Relaxed crystal structures

NaBiTi2O6 (Fm-3m), relaxed in r2SCAN:
{"group": "Fm-3m", "cell": {"a": 7.722}, "sites": [["Na", "4a", 0, 0, 0], ["Bi", "4b", 0.5, 0.5, 0.5], ["Ti", "8c", 0.25, 0.25, 0.25], ["O", "24d", 0, 0.25, 0.25]]}

NaBiAl2O6 (R3), relaxed in r2SCAN:
{"group": "R3", "cell": {"a": 5.2, "c": 13.596}, "sites": [["Bi", "3a", 0, 0, 0.163], ["Na", "3a", 0, 0, 0.3807], ["Al", "3a", 0, 0, 0.6569], ["Al", "3a", 0, 0, 0.8594], ["O", "9b", 0.3406, 0.9959, 0.2562], ["O", "9b", 0.7173, 0.9661, 0.7607]]}

NaBi(BO3)2 (R-3), relaxed in r2SCAN:
{"group": "R-3", "cell": {"a": 4.909, "c": 16.41}, "sites": [["Na", "3a", 0, 0, 0], ["Bi", "3b", 0, 0, 0.5], ["B", "6c", 0, 0, 0.2388], ["O", "18f", 0.2702, 0.9812, 0.2411]]}

NaBiBe4N4 (I422), relaxed in r2SCAN:
{"group": "I422", "cell": {"a": 5.551, "c": 7.017}, "sites": [["Na", "2a", 0, 0, 0], ["Bi", "2b", 0, 0, 0.5], ["Be", "8j", 0.1279, 0.6279, 0.25], ["N", "8j", 0.332, 0.832, 0.25]]}

Na4BiAlO6 (C2), relaxed in r2SCAN:
{"group": "C2", "cell": {"a": 5.425, "b": 9.401, "c": 5.722, "beta": 108.69}, "sites": [["Na", "2a", 0, 0, 0], ["Na", "2a", 0, 0.3326, 0], ["Na", "2a", 0, 0.6842, 0], ["Bi", "2b", 0, 0.508, 0.5], ["Al", "2b", 0, 0.1733, 0.5], ["Na", "2b", 0, 0.8411, 0.5], ["O", "4c", 0.2415, 0.0321, 0.7088], ["O", "4c", 0.1986, 0.3306, 0.708], ["O", "4c", 0.2727, 0.6597, 0.706]]}
